Relaxed surfaces of La3In5 (Cmcm)

Miller indices refer to the conventional cell with roughly a = 10.4 Å, b = 8.4 Å, c = 10.7 Å. A slab's termination, or an adsorbate's site, needn't be the most stable one. Unless it was free, the lattice is the bulk crystal's, which may come from another functional.

A (111) slab (20 In and 12 La atoms), relaxed in r2SCAN+rVV10:
32
Lattice="6.682 0 0 1.3557 12.4975 0 0 0 25.5101" pbc="T T F"
La 4.664 3.647 7.878
In 1.442 3.288 8.409
La 1.156 6.624 8.458
In 6.374 0.848 8.651
In 2.7 9.681 8.658
La 3.03 0.107 8.914
In 4.481 6.668 9.037
In 5.819 9.373 8.979
In 6.374 4.45 10.656
In 4.744 1.913 11.05
In 1.244 1.802 11.155
In 2.733 7.93 11.189
La 7.768 11.217 11.2
In 4.384 10.399 11.455
La 2.965 4.656 11.619
La 6.165 7.435 12.017
La 3.132 0.432 13.493
La 6.332 3.211 13.891
In 6.269 9.966 14.055
La 2.885 9.147 14.31
In 7.919 12.434 14.321
In 1.372 6.064 14.355
In 4.553 5.954 14.46
In 2.923 3.417 14.854
In 4.816 1.199 16.474
In 4.834 10.991 16.531
La 6.267 7.76 16.596
In 2.923 7.019 16.859
In 1.271 10.684 16.852
La 1.459 1.243 17.052
In 1.173 4.579 17.102
La 4.633 4.22 17.632

A (113) slab (40 In and 24 La atoms), relaxed in r2SCAN+rVV10:
64
Lattice="6.682 0 0 -2.6151 22.3311 0 0 0 27.067" pbc="T T F"
In 6.314 1.139 8.349
La 2.301 6.776 8.277
In 4.911 12.166 8.345
In 2.869 1.041 8.439
In 3.774 18.1 8.405
La 1.772 11.24 8.533
La 0.338 17.263 8.518
In 5.623 6.546 8.665
In 1.304 3.522 9.008
In 4.369 9.286 9.035
La 2.04 20.846 9.082
In 0.248 14.048 9.358
In -1.226 20.358 9.445
La 3.641 15.01 9.541
La 4.55 3.556 9.751
In 0.443 8.723 10.069
In 2.175 17.872 11.048
In 3.925 6.492 11.181
In -1.529 17.543 11.197
La 1.109 0.898 11.279
La 0.726 5.524 11.526
In 2.277 12.521 11.472
La -1.074 11.594 11.588
In 4.418 0.644 11.669
In 3.744 20.219 12.043
La 0.552 15.375 12.378
In 2.872 3.397 12.639
In -0.968 8.375 12.6
La 2.439 9.33 12.573
In 3.996 14.568 12.817
La 0.343 19.939 12.803
In 5.841 2.964 12.938
In 0.841 12.267 14.129
In 2.686 0.663 14.25
La 3.724 17.623 14.264
In 3.81 11.834 14.428
La 4.243 5.901 14.494
In 0.968 6.856 14.467
La 3.515 22.187 14.689
In 0.322 17.343 15.024
In 2.264 14.587 15.398
La 1.074 3.637 15.479
La -0.726 9.707 15.541
In 4.405 2.71 15.595
La -1.109 14.333 15.788
In 2.757 8.739 15.886
In -1.086 20.019 15.87
In 1.892 19.69 16.019
In -0.443 6.508 16.998
La 2.132 11.675 17.316
La 3.041 0.221 17.526
In -1.389 17.204 17.622
In 6.434 1.183 17.709
In 2.313 5.945 18.032
La 2.027 16.716 17.985
In -1.304 11.709 18.059
In 1.059 8.685 18.402
La 4.91 3.991 18.534
La 3.729 20.299 18.549
In 3.813 14.19 18.628
In 1.771 3.065 18.722
In 0.368 14.092 18.718
In 0.293 19.462 18.662
La 4.381 8.455 18.79

A (310) slab (40 In and 24 La atoms), relaxed in r2SCAN+rVV10:
64
Lattice="10.6478 0 0 0 13.6753 0 0 0 28.5447" pbc="T T F"
In 7.986 9.779 8.045
In 7.986 3.209 8.478
La 7.986 6.685 8.754
In 0.415 7.322 9.034
In 4.909 7.322 9.034
In 7.986 12.459 9.041
La 5.509 1.099 9.275
La 10.463 1.099 9.275
La 0.137 10.549 9.839
La 5.187 10.549 9.839
La 2.662 4.804 9.93
In 2.662 12.665 9.892
In 5.852 4.43 10.175
In 10.12 4.43 10.175
In 2.662 8.313 10.597
In 2.662 1.767 10.998
In 7.986 9.134 11.172
In 7.986 2.169 11.296
In 0.595 13.237 12.06
In 4.729 13.237 12.06
In 7.986 5.137 12.154
La 7.986 12.775 12.234
La 0.085 7.026 12.375
La 5.238 7.026 12.375
La 0.071 2.767 13.078
La 5.253 2.767 13.078
La 2.662 10.648 13.056
In 2.662 4.814 13.243
In 5.917 10.201 13.215
In 10.055 10.201 13.215
In 2.662 0.576 13.942
In 7.986 7.96 14.092
In 2.662 7.703 14.452
In 7.986 1.412 14.603
In 0.593 5.461 15.33
In 4.731 5.461 15.33
In 7.986 10.849 15.302
La 7.986 5.015 15.489
La 5.395 12.895 15.467
La 10.577 12.895 15.467
La 5.409 8.637 16.17
La 10.562 8.637 16.17
La 2.662 2.887 16.311
In 2.662 10.526 16.391
In 5.919 2.426 16.485
In 10.053 2.426 16.485
In 2.662 13.493 17.249
In 2.662 6.529 17.373
In 7.986 0.22 17.547
In 7.986 7.349 17.947
In 0.528 11.232 18.37
In 4.796 11.232 18.37
La 7.986 10.858 18.614
In 7.986 2.998 18.652
La 5.461 5.113 18.706
La 10.511 5.113 18.706
La 0.185 0.888 19.27
La 5.139 0.888 19.27
In 2.662 3.203 19.504
In 5.739 8.34 19.511
In 10.233 8.34 19.511
La 2.662 8.977 19.791
In 2.662 12.454 20.067
In 2.662 5.883 20.5

A (130) slab (40 In and 24 La atoms), relaxed in r2SCAN+rVV10:
64
Lattice="10.6478 0 0 0 16.1084 0 0 0 25.6329" pbc="T T F"
La 0.112 0.766 8.2
La 5.212 0.766 8.2
In 7.986 2.489 8.411
La 2.662 13.353 8.507
In 2.662 2.886 8.572
In 2.662 5.882 8.557
In 7.986 11.529 8.718
In 0.535 7.941 8.839
In 4.789 7.941 8.839
In 5.877 13.646 8.872
In 10.095 13.646 8.872
La 7.986 8.135 9.102
In 2.662 10.045 9.205
La 5.572 4.7 9.322
La 10.399 4.7 9.322
In 7.986 15.657 9.413
In 2.662 0.046 10.326
La 5.437 10.794 10.851
La 10.534 10.794 10.851
In 0.603 2.104 11.196
In 4.721 2.104 11.196
In 7.986 13.225 11.175
In 2.662 4.23 11.446
In 7.986 5.23 11.359
La 2.662 7.454 11.514
In 2.662 12.797 11.576
La 7.986 1.948 11.746
In 5.873 7.328 11.713
In 10.098 7.328 11.713
La 0.048 14.915 12.034
La 5.276 14.915 12.034
In 7.986 9.304 12.478
In 2.662 10.179 13.155
La 5.371 4.567 13.599
La 10.6 4.567 13.599
La 2.662 1.426 13.887
In 0.549 12.155 13.919
In 4.775 12.155 13.919
In 7.986 6.685 14.057
La 7.986 12.029 14.119
In 7.986 15.252 14.187
In 2.662 14.253 14.274
In 5.927 1.27 14.437
In 10.045 1.27 14.437
In 2.662 6.258 14.458
La 0.113 8.688 14.782
La 5.211 8.688 14.782
In 7.986 3.329 15.306
In 2.662 3.825 16.22
La 0.248 14.783 16.311
La 5.076 14.783 16.311
In 7.986 9.437 16.427
La 2.662 11.347 16.53
In 0.553 5.837 16.761
In 4.771 5.837 16.761
In 5.859 11.541 16.794
In 10.113 11.541 16.794
In 2.662 7.954 16.915
In 7.986 0.488 17.06
La 7.986 6.13 17.126
In 7.986 13.6 17.076
In 2.662 0.885 17.222
La 5.436 2.608 17.433
La 10.535 2.608 17.433

A (223) slab (50 In and 30 La atoms), relaxed in r2SCAN+rVV10:
80
Lattice="6.682 0 0 -2.6151 28.9621 0 0 0 27.7664" pbc="T T F"
La 4.611 1.849 7.929
In 3.685 27.951 8.192
In 1.39 1.361 8.437
La 0.333 27.197 8.447
In 0.839 16.397 8.627
In 2.56 18.772 8.63
In 4.273 16.284 8.871
La 1.101 4.638 9.003
La -0.838 19.203 9.177
In 4.425 4.605 9.606
In -1.315 22.375 9.645
In 2.703 7.577 9.742
In 5.82 7.243 10.001
La -0.594 13.99 10.131
La 2.121 21.641 10.152
La 3.757 25.363 10.295
In 1.123 11.116 10.412
In 0.399 24.557 10.401
La 4.412 10.392 10.549
In 2.859 13.605 10.598
In 2.129 28.548 10.743
In 6.327 2.145 10.844
In -1.467 28.358 10.911
La 2.382 16.91 11.468
La 2.911 2.121 11.748
In -0.967 16.972 11.808
In 2.642 5.405 11.945
In 4.123 19.778 11.967
In 0.54 19.586 12.322
La 1.068 8.592 12.531
In 4.335 7.765 12.597
La 6.089 4.827 12.67
In 2.247 23.598 12.8
La 0.539 26.659 12.894
In -0.537 11.703 12.98
La -1.099 22.741 13.005
In 2.631 11.531 13.133
In 1.129 14.179 13.068
In 4.006 25.899 13.503
La 6.262 0.264 13.803
La 4.39 14.354 13.964
In 4.032 17.682 14.263
In 1.339 3.087 14.634
In 2.841 0.44 14.699
In 4.508 2.915 14.787
La 2.454 20.84 14.762
La 0.817 16.922 14.873
In -0.891 19.983 14.966
La 4.563 9.792 15.097
La 2.903 6.027 15.236
In -0.364 6.854 15.169
In 0.816 23.995 15.445
In 1.328 9.213 15.822
In 3.914 23.803 15.799
La 1.06 12.497 16.019
In 2.322 26.609 15.959
La -1.027 26.67 16.298
In 4.325 12.474 16.922
In 2.823 15.223 16.856
In -0.773 15.032 17.024
In 1.112 1.013 17.168
La 6.241 4.227 17.218
In 2.848 3.503 17.354
In 0.956 19.023 17.365
La 4.281 18.217 17.471
La 4.565 0.628 17.636
La -0.765 21.939 17.615
In 4.832 7.376 17.766
In 1.268 7.042 18.025
In 2.671 21.206 18.121
In -0.454 10.014 18.161
La 2.193 24.377 18.589
La 2.869 9.98 18.763
In 3.765 27.296 18.896
In -1.205 24.809 19.136
In 0.517 27.184 19.14
In 2.581 13.257 19.33
La 1.023 16.384 19.32
In 4.353 15.63 19.574
La -0.64 12.769 19.837

A (112) slab (30 In and 18 La atoms), relaxed in r2SCAN+rVV10:
48
Lattice="6.682 0 0 2.7113 16.8707 0 0 0 28.7007" pbc="T T F"
In 6.167 2.845 8.447
In 2.857 2.717 8.639
In 1.177 5.22 8.715
La 4.466 5.527 9.359
In 2.431 14.363 9.49
La 4.672 0.325 9.658
La 5.708 13.592 9.685
In 4.134 16.757 10.064
In 3.996 8.609 10.231
La 7.434 7.838 10.616
In 5.743 10.687 11.204
La 2.433 11.52 11.186
La 1.021 3.046 11.341
In 4.337 3.036 11.714
In 7.521 14.589 12.125
In 2.77 5.814 12.209
In 3.887 14.343 12.316
In 5.853 5.561 12.534
In 6.402 0.179 12.631
La 2.986 0.162 13.418
In 7.615 9.453 13.489
La 4.25 8.589 13.596
La 5.923 12.426 13.956
In 2.623 3.412 14.254
In 2.703 11.674 14.447
La 6.086 2.66 14.745
La 1.076 6.496 15.105
In 4.394 5.633 15.212
La 9.022 14.924 15.282
In 5.606 14.907 16.07
In 6.156 9.525 16.166
In 1.439 0.743 16.385
In 2.557 9.271 16.491
In 4.487 0.496 16.576
In 7.672 12.05 16.986
La 4.306 12.04 17.36
La 2.894 3.566 17.515
In 6.265 4.399 17.497
La 4.574 7.247 18.085
In 1.33 6.477 18.47
In 3.904 15.199 18.636
La 6.301 1.493 19.015
La 7.336 14.761 19.043
In 2.895 0.722 19.21
La 7.542 9.559 19.342
In 4.149 9.865 19.986
In 2.469 12.369 20.062
In 5.842 12.24 20.254

A (111) slab (20 In and 12 La atoms), relaxed in r2SCAN+rVV10:
32
Lattice="6.682 0 0 1.3557 12.4975 0 0 0 25.238" pbc="T T F"
In 1.211 7.707 8.014
In 2.651 5.106 8.152
La 1.138 1.991 8.255
In 6.391 5.088 8.295
In 4.025 11.279 8.455
In 4.456 1.144 8.61
La 4.521 7.97 8.712
La 7.462 10.787 9.022
La 4.451 3.792 10.483
In 6.241 0.844 11.153
In 1.242 3.346 11.197
La 1.108 6.684 11.182
In 2.846 9.55 11.218
La 2.854 0.141 11.528
In 5.907 9.387 11.653
In 4.407 6.776 11.853
In 6.245 4.516 13.385
In 4.746 1.906 13.585
La 7.798 11.151 13.71
In 1.125 1.742 14.02
In 2.729 7.946 14.041
La 2.862 4.609 14.056
In 4.412 10.449 14.085
La 6.202 7.501 14.755
La 3.19 0.505 16.216
La 6.132 3.323 16.526
In 6.197 10.149 16.628
In 6.628 0.014 16.783
In 4.261 6.205 16.943
La 2.833 9.302 16.983
In 1.32 6.187 17.085
In 2.76 3.586 17.224

A (221) slab (40 In and 24 La atoms), relaxed in r2SCAN+rVV10:
64
Lattice="6.682 0 0 1.3557 22.2781 0 0 0 29.4848" pbc="T T F"
In 3.027 1.289 7.921
La 2.571 20.757 8.401
In 6.034 1.136 8.462
La 6.091 17.762 8.631
In 5.859 20.931 9.072
In 2.837 17.589 9.214
La 1.184 3.453 9.816
In 1.11 15.233 10.021
In 4.465 2.932 10.251
La 4.434 14.747 10.395
In 2.72 0.495 10.819
In 2.635 11.94 10.819
In 7.812 19.314 11.124
In 5.804 11.698 11.215
La 1.112 8.932 11.347
La 4.499 5.913 11.503
La 6.149 0.23 11.775
In 4.432 9.125 11.934
In 1.283 5.739 12.135
In 6.17 16.946 12.085
La 4.377 19.729 12.076
In 2.626 16.854 12.231
In 6.352 3.302 12.891
La 1.068 13.951 13.053
In 4.373 13.256 13.378
La 2.944 2.496 13.463
In 2.676 10.828 13.696
In 6.291 7.382 14.02
In 2.764 21.81 14.365
La 7.752 18.92 14.564
In 5.924 21.752 14.59
La 6.119 10.546 14.658
La 4.534 16.145 14.827
In 4.729 4.94 14.895
La 2.901 7.772 14.92
In 1.207 4.881 15.119
In 4.362 19.309 15.465
In 1.294 15.864 15.789
La 6.353 1.917 16.022
In 6.279 13.435 16.107
La 2.903 12.74 16.432
In 2.945 1.111 16.593
In 1.344 9.837 17.254
In 2.687 20.952 17.35
La 6.275 6.962 17.409
In 4.482 9.745 17.4
In 6.221 17.567 17.55
La 3.148 4.183 17.71
La 6.153 20.778 17.982
La 2.859 17.759 18.138
In 4.849 14.993 18.27
In 2.841 7.377 18.361
In 6.577 3.918 18.666
In 1.335 14.751 18.666
La 6.219 11.944 19.09
In 4.832 1.481 19.233
In 2.86 11.459 19.464
La 1.431 0.96 19.669
In 1.134 9.102 20.271
In 4.793 5.761 20.412
La 4.562 8.929 20.854
In 3.263 3.277 21.023
La 1.4 5.935 21.084
In 6.27 3.124 21.564

A (311) slab (40 In and 24 La atoms), relaxed in r2SCAN+rVV10:
64
Lattice="12.5708 0 0 6.1877 12.0942 0 0 0 27.21" pbc="T T F"
La 9.79 1.475 8.161
In 5.61 7.712 8.279
In 2.738 0.876 8.439
In 4.707 4.792 8.43
La 8.121 9.765 8.608
In 13.763 11.081 8.575
In 10.913 4.531 8.806
La 12.425 7.811 8.816
La 5.681 1.828 9.154
La 14.11 3.838 9.331
In 15.547 6.988 9.354
In 12.662 0.503 9.479
In 9.205 6.867 9.637
In 10.991 10.736 9.767
In 8.221 3.786 9.962
La 16.728 10.114 10.146
In 8.378 0.578 11.042
La 6.157 6.261 11.101
In 13.623 9.631 11.247
In 11.893 5.73 11.366
In 4.041 3.667 11.472
La 11.027 2.412 11.686
In 7.316 9.285 11.717
La 2.562 0.435 11.82
In 9.142 5.366 12.37
La 10.547 8.658 12.425
In 11.963 12.003 12.356
La 14.704 6.823 12.503
In 13.923 3.459 12.807
In 18.19 11.65 12.821
La 7.044 2.868 13.224
In 4.735 8.726 13.176
In 4.758 5.166 14.034
La 15.02 11.024 13.987
In 3.874 2.242 14.389
In 8.141 10.433 14.403
La 7.36 7.069 14.707
La 11.517 5.234 14.785
In 12.921 8.526 14.841
In 10.101 1.889 14.854
La 0.743 1.362 15.39
In 14.748 4.606 15.493
La 11.036 11.48 15.524
In 5.452 10.225 15.738
In 10.17 8.162 15.844
In 8.441 4.261 15.963
La 15.907 7.63 16.109
In 7.498 1.22 16.168
La 5.336 3.778 17.064
In 13.843 10.106 17.248
In 11.073 3.156 17.443
In 12.858 7.025 17.573
In 3.214 1.294 17.731
In 6.517 6.904 17.857
La 7.954 10.053 17.879
La 16.383 12.064 18.056
La 9.639 6.081 18.394
In 11.151 9.361 18.404
In 8.301 2.811 18.636
La 13.942 4.127 18.602
In 0.568 0.921 18.771
In 4.786 9.1 18.78
In 3.883 6.18 18.931
La 6.086 0.323 19.049

A (312) slab (40 In and 24 La atoms), relaxed in r2SCAN+rVV10:
64
Lattice="12.5708 0 0 2.1106 13.5114 0 0 0 25.8619" pbc="T T F"
In 3.164 6.183 7.844
La 3.924 12.08 7.967
In 4.462 0.595 8.228
La 11.336 1.26 8.59
In 1.937 1.998 8.586
In 13.016 7.193 8.633
In 8.313 2.733 8.746
La 6.137 8.01 8.68
In 2.862 9.074 8.651
La 5.067 3.781 9.009
In 10.775 4.542 9.182
In 9.181 9.836 9.172
La 12.516 10.582 9.309
In 6.563 11.266 9.593
In 7.999 5.46 9.727
La 9.333 13.32 9.651
La 1.152 4.572 10.487
In 3.721 6.801 10.727
In 2.289 12.338 10.695
La 10.55 7.364 11.126
In 13.808 8.249 11.335
La 3.258 0.575 11.395
In 12.14 13.387 11.368
In 12.641 1.728 11.568
In 7.562 8.859 11.558
In 6.385 2.419 11.682
La 4.314 9.958 11.803
In 10.206 10.709 11.914
La 9.631 3.187 12
In 3.761 3.8 12.292
La 6.315 6.024 12.451
In 7.428 11.76 12.483
In 12 4.985 13.379
La 13.113 10.721 13.411
In 3.096 12.945 13.57
La 7.686 0.046 13.862
In 9.222 6.036 13.948
La 2.543 6.787 14.059
In 10.933 0.814 14.18
In 4.676 1.506 14.294
In 11.866 7.886 14.304
La 1.488 2.659 14.466
In 7.288 3.358 14.494
In 5.62 8.496 14.527
La 8.878 9.381 14.736
In 3.136 9.944 15.135
In 4.568 4.407 15.167
La 5.705 12.173 15.375
In 11.429 11.285 16.135
La 10.095 3.425 16.211
In 12.865 5.479 16.268
La 6.912 6.163 16.553
In 10.247 6.909 16.69
In 8.653 12.203 16.68
La 14.361 12.964 16.853
In 9.004 0.501 17.115
In 3.995 7.671 17.211
La 13.291 8.735 17.182
In 6.412 9.552 17.229
In 2.809 1.236 17.276
La 5.981 1.974 17.271
In 12.855 2.638 17.634
La 2.933 4.665 17.895
In 3.693 10.562 18.018

A (101) slab (30 In and 18 La atoms), relaxed in r2SCAN+rVV10:
48
Lattice="8.4369 0 0 0 14.859 0 0 0 26.1492" pbc="T T F"
In 5.812 3.74 7.89
In 6.844 11.17 7.89
In 5.706 0.77 8.045
In 6.949 8.199 8.045
In 8.091 2.26 9.077
In 4.564 9.689 9.077
La 4.27 6.336 9.215
La 8.386 13.766 9.215
La 2.953 2.176 9.273
La 1.266 9.606 9.273
La 8.3 5.56 9.708
La 4.355 12.99 9.708
In 5.769 3.564 10.896
In 6.886 10.994 10.896
In 6.01 0.663 11.007
In 6.645 8.093 11.007
In 2.54 4.453 11.525
In 1.679 11.882 11.525
In 2.307 7.421 11.551
In 1.911 14.851 11.551
La 0.04 2.515 12.641
La 4.179 9.945 12.641
In 0.094 5.923 13.075
La 5.285 5.923 13.075
In 4.124 13.353 13.075
La 7.37 13.353 13.075
La 4.179 1.902 13.508
La 0.04 9.331 13.508
In 2.307 4.425 14.598
In 2.54 7.393 14.625
In 1.911 11.854 14.598
In 1.679 14.823 14.625
In 6.645 3.754 15.142
In 6.01 11.183 15.142
In 6.886 0.853 15.253
In 5.769 8.282 15.253
La 8.3 6.286 16.441
La 4.355 13.715 16.441
La 1.266 2.24 16.876
La 4.27 5.51 16.934
La 2.953 9.67 16.876
La 8.386 12.939 16.934
In 4.564 2.157 17.072
In 8.091 9.586 17.072
In 6.949 3.647 18.104
In 5.706 11.077 18.104
In 6.844 0.676 18.259
In 5.812 8.106 18.259

A (223) slab (50 In and 30 La atoms), relaxed in r2SCAN+rVV10:
80
Lattice="6.682 0 0 -2.6151 28.9621 0 0 0 29.6532" pbc="T T F"
In 1.17 6.41 8.372
In 6.107 4.035 8.455
In 2.879 3.929 8.647
La 4.444 6.862 8.9
In 3.994 10.055 9.256
La 0.737 9.327 9.786
La 2.453 13.071 9.774
In -0.898 12.235 9.925
La 4.67 1.662 10.012
In 4.016 16.097 10.336
In 3.78 27.775 10.297
In 1.425 1.253 10.528
In 1.061 16.071 10.493
La 0.383 27.024 10.628
In 2.583 18.671 10.778
La 1.012 4.58 11.243
La -0.787 18.775 11.516
In 4.334 4.684 11.603
In 2.711 7.484 11.653
In -1.331 22.056 11.938
In 5.83 7.301 12.001
In 0.893 11.326 12.373
La -0.879 14.34 12.361
La 2.129 21.442 12.419
La 3.816 25.19 12.391
In 0.426 24.333 12.547
La 4.173 10.456 12.578
In 2.2 28.413 12.856
In 6.393 1.971 12.997
In 2.609 13.709 12.951
In -1.444 28.188 13.101
La 2.48 16.969 13.637
La 2.985 2.084 13.724
In 2.603 5.441 14.06
In -0.912 16.954 14.323
In 4.225 19.774 14.296
La 1.037 8.616 14.403
La 6.066 4.79 14.671
In 4.369 7.8 14.655
In 0.617 19.52 14.697
In -0.617 11.797 14.956
In 2.313 23.517 14.998
La 0.616 26.527 14.982
In 0.912 14.363 15.331
La -1.037 22.701 15.251
In 2.457 11.543 15.357
In 4.079 25.876 15.593
La 6.312 0.271 15.929
La 4.202 14.348 16.016
In 1.444 3.129 16.552
In 2.904 0.384 16.656
In 4.073 17.607 16.702
In 4.482 2.904 16.797
In -0.426 6.984 17.106
La 2.509 20.861 17.075
La 4.553 9.875 17.234
La 2.866 6.127 17.262
La 0.879 16.977 17.292
In -0.893 19.991 17.28
In 1.331 9.261 17.716
In 0.852 24.016 17.652
In 3.971 23.833 18
La 0.787 12.542 18.137
In 2.348 26.633 18.051
La -1.012 26.737 18.411
In 4.099 12.646 18.876
La -0.383 4.292 19.025
In 1.19 1.101 19.125
In -1.061 15.246 19.161
In 2.666 15.219 19.317
In 2.902 3.542 19.356
La 4.627 0.693 19.641
In 0.898 19.082 19.728
La 4.229 18.245 19.879
La -0.737 21.99 19.868
In 2.688 21.262 20.397
La 2.238 24.454 20.754
In 3.803 27.388 21.006
In 0.575 27.282 21.198
In -1.17 24.907 21.282

A (133) slab (50 In and 30 La atoms), relaxed in r2SCAN+rVV10:
80
Lattice="13.5852 0 0 2.6198 15.8939 0 0 0 27.5468" pbc="T T F"
In 6.504 14.728 8.094
In 15.462 14.683 8.157
In 12.4 14.55 8.802
In 7.602 12.163 8.909
La 10.886 11.47 8.954
La 6.676 9.149 9.058
La 4.137 12.463 9.166
In 14.176 12.201 9.334
In 5.004 0.855 9.797
La 12.235 3.801 9.924
In 13.4 9.26 9.928
La 1.541 0.529 10.012
In 3.457 9.212 9.977
In 11.539 0.626 10.222
In 9.332 14.294 10.161
La 8.289 1.46 10.28
In 9.56 8.837 10.522
In 5.115 6.717 10.704
La 8.347 5.77 11.142
In 6.333 14.108 11.085
La 1.587 6.656 11.22
In 11.665 6.815 11.192
La 4.362 3.602 11.273
In 15.576 14.119 11.296
In 5.191 10.985 11.855
In 1.021 3.359 11.956
La 12.17 13.899 12.007
In 11.522 10.543 12.079
In 10.247 3.282 12.256
La 15.25 10.842 12.312
La 8.389 11.744 12.323
In 6.9 8.551 12.393
In 7.131 3.193 12.895
In 3.868 8.351 12.938
In 2.516 0.999 13.073
La 8.324 15.892 13.12
In 13.168 8.363 13.28
La 12.521 0.982 13.457
In 8.921 0.885 13.598
La 4.321 13.701 13.579
In 2.53 5.126 13.949
La 9.75 8.204 13.967
La 12.515 5.028 14.089
In 14.488 13.541 14.267
La 5.747 6.013 14.427
In 8.935 5.012 14.474
In 10.203 13.554 14.609
In 4.321 2.818 14.652
La 5.682 10.16 15.224
La 12.406 11.063 15.235
In 7.171 13.353 15.153
In 1.204 2.728 15.291
La 1.902 8.005 15.539
In 2.549 11.362 15.468
In 10.431 2.651 15.591
In 8.88 10.919 15.692
La 7.09 2.409 16.274
In 12.081 7.786 16.251
La 12.484 15.248 16.327
La 3.104 0.241 16.405
In 15.992 15.089 16.355
In 7.739 7.797 16.462
In 8.956 15.188 16.843
In 4.511 13.068 17.024
La 3.162 4.55 17.267
In 13.498 5.384 17.325
In 4.739 7.61 17.386
La 9.911 5.482 17.535
La 12.801 2.209 17.622
In 14.256 12.645 17.619
In 10.614 12.692 17.57
In 6.447 5.155 17.75
In 13.48 9.704 18.213
La 9.934 9.442 18.38
La 7.395 12.756 18.489
In 6.469 9.741 18.638
La 3.185 10.435 18.593
In 1.671 7.355 18.745
In 12.195 7.222 19.39
In 7.567 7.176 19.453

A (001) slab (10 In and 6 La atoms), relaxed in r2SCAN+rVV10 with the first 8 atoms held:
16
Lattice="6.682 0 0 -1.3557 6.5431 0 0 0 24.196" pbc="T T F"
La 0.72 0.885 11.052
In 2.76 3.391 11.052
In 5.87 3.804 11.052
In 2.534 6.52 11.052
In 4.3 5.282 13.144
La 4.299 1.94 13.714
La 1.027 4.604 13.714
In 1.026 1.261 14.284
In 1.037 1.274 7.928
La 4.343 1.978 8.497
La 1.056 4.654 8.497
In 4.406 5.412 8.828
In 2.787 0.043 16.36
In -0.523 2.737 16.36
La 4.676 5.744 16.475
In 2.504 3.077 16.578

A (114) slab (50 In and 30 La atoms), relaxed in r2SCAN+rVV10:
80
Lattice="6.682 0 0 -1.2594 28.2553 0 0 0 27.9862" pbc="T T F"
In 1.735 17.596 8.13
La 4.617 22.349 8.147
In 1.046 23.193 8.088
La 4.31 0.077 8.826
In 1.057 0.911 8.813
In 0.508 20.19 8.832
La 0.396 14.493 8.969
In 3.813 19.352 9.162
In 3.041 25.03 9.256
In 4.08 6.114 9.442
In 0.972 6.296 9.352
La -0.253 25.942 9.531
La 5.998 3.587 9.778
La 3.689 11.76 9.895
In 2.737 3.017 10.112
In -0.296 17.395 10.272
In 0.346 11.43 10.355
In 2.545 8.57 10.465
La 3.462 16.118 10.507
La 5.813 8.365 11.11
La 1.722 22.426 11.249
In 5.054 23.334 11.199
In 6.153 0.376 11.388
In 1.832 19.058 11.519
In 1.171 28.251 11.528
In 5.451 13.928 11.701
In 1.839 13.589 11.846
La 5.192 20.072 12.025
La 2.374 5.624 12.283
La 3.308 26.017 12.443
In 5.685 5.315 12.645
In 1.01 2.574 12.656
In 5.245 11.12 12.836
In 0.071 25.213 12.772
La 2.024 10.276 13.256
La 4.303 2.183 13.379
La 0.369 16.358 13.401
In 3.792 17.155 13.581
In 3.644 22.741 13.824
In 4.117 7.912 13.916
In -0.05 22.308 14.07
In 0.423 7.479 14.162
In 0.274 13.065 14.406
La 3.698 13.862 14.586
La -0.236 28.037 14.607
La 2.043 19.944 14.731
In 3.996 5.007 15.214
In 5.504 19.099 15.151
In 5.064 24.905 15.342
In 3.057 27.645 15.331
La 0.759 4.203 15.543
La 1.693 24.596 15.704
La 5.557 10.148 15.961
In 2.228 16.631 16.14
In 5.298 16.291 16.285
In 2.896 1.969 16.458
In 2.235 11.162 16.468
In 5.855 1.588 16.599
La 2.345 7.794 16.737
In 5.695 6.885 16.787
La 4.936 21.854 16.877
La 0.605 14.102 17.479
In 1.522 21.649 17.522
In 3.721 18.789 17.631
In 4.363 12.824 17.714
In 1.33 27.203 17.875
La 0.378 18.459 18.091
La 4.75 26.632 18.209
La 4.32 4.277 18.456
In -0.013 24.105 18.544
In 3.094 23.924 18.634
In 1.026 5.189 18.73
In 0.254 10.867 18.824
La 3.671 15.727 19.017
In 4.27 1.053 19.173
La 1.016 1.887 19.161
In 3.559 10.03 19.154
La 6.132 7.871 19.839
In 3.021 7.026 19.898
In 2.331 12.623 19.856

A (011) slab (40 In and 24 La atoms), relaxed in r2SCAN+rVV10:
64
Lattice="10.3642 0 0 0 13.5852 0 0 0 29.1062" pbc="T T F"
In 5.182 1.478 8.276
In 0 4.161 8.56
In 5.182 7.662 8.806
La 0 9.858 8.861
In 2.769 2.654 9.342
In 7.595 2.654 9.342
La 2.329 6.053 9.669
La 8.036 6.053 9.669
In 3.006 9.306 9.754
In 7.358 9.306 9.754
La 3.136 12.738 9.797
La 7.228 12.738 9.797
In 5.182 4.206 10.293
La 0 1.624 10.562
In 0 11.971 11.228
In 0 7.88 11.293
In 5.182 10.535 11.28
In 5.182 1.227 11.352
In 0 4.723 11.792
La 5.182 7.117 12.128
In 2.197 13.52 12.759
In 8.167 13.52 12.759
La 3.008 3.192 12.869
La 7.356 3.192 12.869
La 2.135 9.949 12.96
La 8.229 9.949 12.96
In 2.121 6.407 13.073
In 8.244 6.407 13.073
La 5.182 12.651 13.801
In 0 1.606 13.961
In 0 12.12 14.437
In 5.182 9.289 14.549
In 0 7.888 14.557
In 5.182 5.057 14.67
In 5.182 1.986 15.145
La 0 4.526 15.305
In 3.062 10.77 16.034
In 7.303 10.77 16.034
La 3.047 7.228 16.147
La 7.317 7.228 16.147
La 2.174 0.4 16.237
La 8.191 0.4 16.237
In 2.985 3.657 16.347
In 7.379 3.657 16.347
La 0 10.06 16.978
In 5.182 12.454 17.314
In 0 2.365 17.755
In 0 6.642 17.826
In 5.182 9.297 17.813
In 5.182 5.206 17.878
La 5.182 1.968 18.544
In 0 12.971 18.814
La 2.046 4.439 19.309
La 8.318 4.439 19.309
In 2.176 7.871 19.352
In 8.188 7.871 19.352
La 2.853 11.124 19.438
La 7.511 11.124 19.438
In 2.413 0.938 19.765
In 7.951 0.938 19.765
La 5.182 7.319 20.245
In 0 9.515 20.301
In 5.182 13.016 20.546
In 0 2.114 20.83
